Relaxed point defects in Tm2Ni12As7 (P-6)

Each is one defect in a periodic cell, named by the atoms that it adds and removes. Nearby atoms may have rearranged, and its site needn't be the most stable one. Unless it was free, the lattice is the bulk crystal's, which may come from another functional.

One interstitial C atom (As14CNi24Tm4), relaxed in r2SCAN with the lattice free:
43
Lattice="0.001 0.0025 -7.6689 -9.2795 0.0003 0.0012 -4.64 8.0347 -0.0018" pbc="T T T"
As -4.636 2.675 -7.581
As -7.048 0.307 -5.807
Ni -4.713 1.014 -5.773
As -1.377 1.773 -5.81
Ni -8.394 2.27 -5.802
Ni -3.146 3.447 -5.783
Ni -6.046 3.571 -5.78
Tm -9.277 5.356 -5.784
As -5.486 5.949 -5.815
Ni -12.391 6.134 -5.805
Ni -7.047 7.662 -5.803
C -4.631 2.684 -4.77
Ni -2.892 1.573 -3.981
Ni -6.47 1.719 -3.975
Ni -4.551 4.737 -3.99
Ni -10.138 3.13 -3.883
As -7.871 3.602 -3.886
As -11.499 5.015 -3.888
Ni -6.917 5.723 -3.888
Ni -10.774 7.215 -3.882
As -8.461 7.451 -3.886
Tm -4.638 8.032 -3.907
As -4.637 2.677 -2.79
As -7.075 0.299 -1.999
As -1.359 1.754 -2.002
Ni -8.395 2.233 -1.992
Tm -9.277 5.355 -1.976
As -5.479 5.975 -2.006
Ni -12.422 6.15 -1.995
Ni -7.017 7.678 -1.993
Ni -4.756 0.539 -1.874
Ni -2.724 3.645 -1.882
Ni -6.433 3.847 -1.879
Ni -2.754 1.437 -0.089
Ni -6.65 1.663 -0.084
Ni -4.509 4.921 -0.094
Tm -4.638 8.031 -0.052
Ni -10.172 3.139 -0.033
As -7.925 3.601 -0.026
As -11.473 5.058 -0.028
Ni -6.913 5.688 -0.04
Ni -10.75 7.235 -0.033
As -8.437 7.401 -0.027
